Relaxed structures: F-43m AlSb(110) on R-3m RbTmO2(0001)

3 cells of AlSb(110) on 8 of RbTmO2(0001), with [001] along [1-100]; the film is strained by +4.1% and −4.4% in the plane and +0.8% along its normal. The learned potential PET-MAD placed the film on the substrate, for up to three pairs of terminations. DFT then relaxed up to 6 Å on each side of the interface, with the rest of the substrate held and the rest of the film rigid, and the same atoms of each slab alone.

The interface (33 Al, 48 O, 24 Rb, 33 Sb and 24 Tm atoms), relaxed in r2SCAN+rVV10:
162
Lattice="-5.1049 -2.9473 0 6.8065 -11.7893 0 0 0 57.6" pbc="T T F"
Rb 3.277 -11.864 6.864
Rb 1.575 -8.917 6.864
Rb -0.126 -5.969 6.864
Rb -1.828 -3.022 6.864
O 5.041 -12.806 8.713
O 3.34 -9.858 8.713
O 1.638 -6.911 8.713
O -0.064 -3.964 8.713
O 1.742 -12.745 8.818
O 0.04 -9.797 8.818
O -1.662 -6.85 8.818
O -3.363 -3.903 8.818
Tm 5.11 -10.801 9.824
Tm 3.408 -7.854 9.824
Tm 1.707 -4.907 9.824
Tm 0.005 -1.959 9.824
Tm 3.39 -13.759 9.972
Tm 1.688 -10.812 9.972
Tm -0.013 -7.865 9.972
Tm -1.715 -4.917 9.972
O 3.425 -11.773 11.116
O 6.769 -11.808 11.063
O 5.067 -8.861 11.063
O 1.724 -8.825 11.116
O 0.022 -5.878 11.116
O 3.365 -5.914 11.063
O 1.664 -2.966 11.063
O -1.68 -2.93 11.116
Rb 1.702 -12.772 13.168
Rb 0 -9.824 13.168
Rb 3.403 -9.824 13.168
Rb -1.702 -6.877 13.168
Rb 1.702 -6.877 13.168
Rb -3.403 -3.93 13.168
Rb 0 -3.93 13.168
Rb -1.702 -0.982 13.168
O 1.702 -10.807 15.275
O 5.105 -10.807 15.275
O 0 -7.859 15.275
O 3.403 -7.859 15.275
O -1.702 -4.912 15.275
O 1.702 -4.912 15.275
O -3.403 -1.965 15.275
O 0 -1.965 15.275
Tm 3.403 -11.789 16.398
Tm 1.702 -8.842 16.398
Tm 5.105 -8.842 16.398
Tm 0 -5.895 16.398
Tm 3.403 -5.895 16.398
Tm -1.702 -2.947 16.398
Tm 1.702 -2.947 16.398
Tm 0 0 16.398
O 1.702 -12.772 17.521
O 0 -9.824 17.521
O 3.403 -9.824 17.521
O -1.702 -6.877 17.521
O 1.702 -6.877 17.521
O -3.403 -3.93 17.521
O 0 -3.93 17.521
O -1.702 -0.982 17.521
Rb 1.702 -10.807 19.628
Rb 5.105 -10.807 19.628
Rb 0 -7.859 19.628
Rb 3.403 -7.859 19.628
Rb -1.702 -4.912 19.628
Rb 1.702 -4.912 19.628
Rb -3.403 -1.965 19.628
Rb 0 -1.965 19.628
O 0.026 -11.769 21.734
O 3.378 -11.803 21.683
O 1.676 -8.852 21.688
O -1.671 -8.819 21.745
O -3.369 -5.877 21.745
O -0.022 -5.906 21.694
O -1.724 -2.963 21.688
O -5.076 -2.933 21.735
Tm 3.409 -9.819 22.788
Tm 1.711 -6.87 22.795
Tm 0.01 -3.923 22.795
Tm -1.696 -0.978 22.788
Tm 1.684 -12.781 22.915
Tm -0.013 -9.828 22.927
Tm -1.707 -6.879 22.941
Tm -3.414 -3.937 22.927
O 5.055 -10.834 23.873
O 3.358 -7.887 23.879
O 1.661 -4.934 23.885
O -0.047 -1.988 23.879
O 3.455 -13.722 23.966
O 1.755 -10.776 23.966
O 0.065 -7.822 23.987
O -1.638 -4.873 23.986
Rb 3.466 -11.75 25.841
Rb 1.823 -8.788 25.862
Rb 0.183 -5.787 25.89
Rb -1.594 -2.869 25.862
Sb 5.943 -10.315 28.239
Sb 3.673 -6.369 28.211
Sb 1.419 -2.464 28.212
Al 0.621 -10.758 29.161
Al -1.633 -6.829 29.169
Al -3.908 -2.912 29.161
Al 4.859 -10.94 30.613
Al 2.601 -7.003 30.6
Al 0.333 -3.076 30.6
Sb 2.448 -9.706 30.728
Sb 0.188 -5.778 30.738
Sb -2.084 -1.856 30.728
Sb 1.009 -13.163 32.873
Al 1.13 -10.471 32.925
Sb -1.261 -9.234 32.871
Al -1.138 -6.543 32.928
Sb -3.529 -5.305 32.871
Al -3.406 -2.615 32.925
Al 4.836 -10.954 35.101
Sb 2.449 -9.712 35.099
Al 2.567 -7.024 35.101
Sb 0.18 -5.782 35.099
Al 0.298 -3.094 35.101
Sb -2.089 -1.852 35.099
Sb 1.031 -13.15 37.297
Al 1.149 -10.462 37.298
Sb -1.238 -9.22 37.297
Al -1.12 -6.533 37.298
Sb -3.507 -5.291 37.297
Al -3.389 -2.603 37.298
Al 4.836 -10.954 39.495
Sb 2.449 -9.712 39.494
Al 2.567 -7.024 39.495
Sb 0.18 -5.782 39.494
Al 0.298 -3.094 39.495
Sb -2.089 -1.852 39.494
Sb 1.031 -13.15 41.691
Al 1.149 -10.462 41.692
Sb -1.238 -9.22 41.691
Al -1.12 -6.533 41.692
Sb -3.507 -5.291 41.691
Al -3.389 -2.603 41.692
Al 4.836 -10.954 43.889
Sb 2.449 -9.712 43.888
Al 2.567 -7.024 43.889
Sb 0.18 -5.782 43.888
Al 0.298 -3.094 43.889
Sb -2.089 -1.852 43.888
Sb 1.008 -13.163 46.112
Al 1.131 -10.472 46.064
Sb -1.261 -9.233 46.112
Al -1.138 -6.543 46.064
Sb -3.53 -5.303 46.112
Al -3.407 -2.613 46.064
Sb 2.464 -9.708 48.246
Sb 0.195 -5.779 48.246
Sb -2.074 -1.849 48.246
Al 4.861 -10.944 48.385
Al 2.592 -7.014 48.385
Al 0.323 -3.084 48.385
Al 0.738 -10.694 49.976
Al -1.531 -6.764 49.976
Al -3.8 -2.834 49.976
Sb 5.946 -10.309 50.742
Sb 3.677 -6.379 50.742
Sb 1.408 -2.45 50.742

The strained slab of F-43m AlSb(110) alone (33 Al and 33 Sb atoms), relaxed in r2SCAN+rVV10:
66
Lattice="-5.1049 -2.9473 0 6.8065 -11.7893 0 0 0 35.84" pbc="T T F"
Sb 5.926 -10.318 6.662
Sb 3.658 -6.388 6.662
Sb 1.389 -2.459 6.662
Al 0.73 -10.699 7.431
Al -1.539 -6.769 7.431
Al -3.808 -2.839 7.431
Al 4.851 -10.94 9.035
Al 2.582 -7.01 9.035
Al 0.313 -3.081 9.035
Sb 2.451 -9.706 9.16
Sb 0.182 -5.776 9.16
Sb -2.086 -1.846 9.16
Sb 0.999 -13.164 11.302
Sb -1.27 -9.235 11.302
Sb -3.539 -5.305 11.302
Al 1.124 -10.472 11.35
Al -1.145 -6.542 11.35
Al -3.414 -2.613 11.35
Al 4.824 -10.955 13.526
Sb 2.437 -9.713 13.525
Al 2.555 -7.026 13.526
Sb 0.169 -5.784 13.525
Al 0.286 -3.096 13.526
Sb -2.1 -1.854 13.525
Sb 1.019 -13.152 15.722
Al 1.137 -10.464 15.724
Sb -1.249 -9.222 15.722
Al -1.132 -6.534 15.724
Sb -3.518 -5.293 15.722
Al -3.4 -2.605 15.724
Al 4.824 -10.955 17.921
Sb 2.437 -9.713 17.92
Al 2.555 -7.026 17.921
Sb 0.169 -5.784 17.92
Al 0.286 -3.096 17.921
Sb -2.1 -1.854 17.92
Sb 1.019 -13.152 20.117
Al 1.137 -10.464 20.118
Sb -1.249 -9.222 20.117
Al -1.132 -6.534 20.118
Sb -3.518 -5.293 20.117
Al -3.4 -2.605 20.118
Al 4.824 -10.955 22.315
Sb 2.437 -9.713 22.314
Al 2.555 -7.026 22.315
Sb 0.169 -5.784 22.314
Al 0.286 -3.096 22.315
Sb -2.1 -1.854 22.314
Sb 0.996 -13.165 24.538
Al 1.119 -10.474 24.49
Sb -1.272 -9.235 24.538
Al -1.15 -6.544 24.49
Sb -3.541 -5.305 24.538
Al -3.418 -2.614 24.49
Sb 2.452 -9.71 26.672
Sb 0.183 -5.78 26.672
Sb -2.086 -1.85 26.672
Al 4.849 -10.946 26.811
Al 2.58 -7.016 26.811
Al 0.312 -3.086 26.811
Al 0.726 -10.696 28.402
Al -1.543 -6.766 28.402
Al -3.811 -2.836 28.402
Sb 5.935 -10.311 29.167
Sb 3.666 -6.381 29.167
Sb 1.397 -2.451 29.167
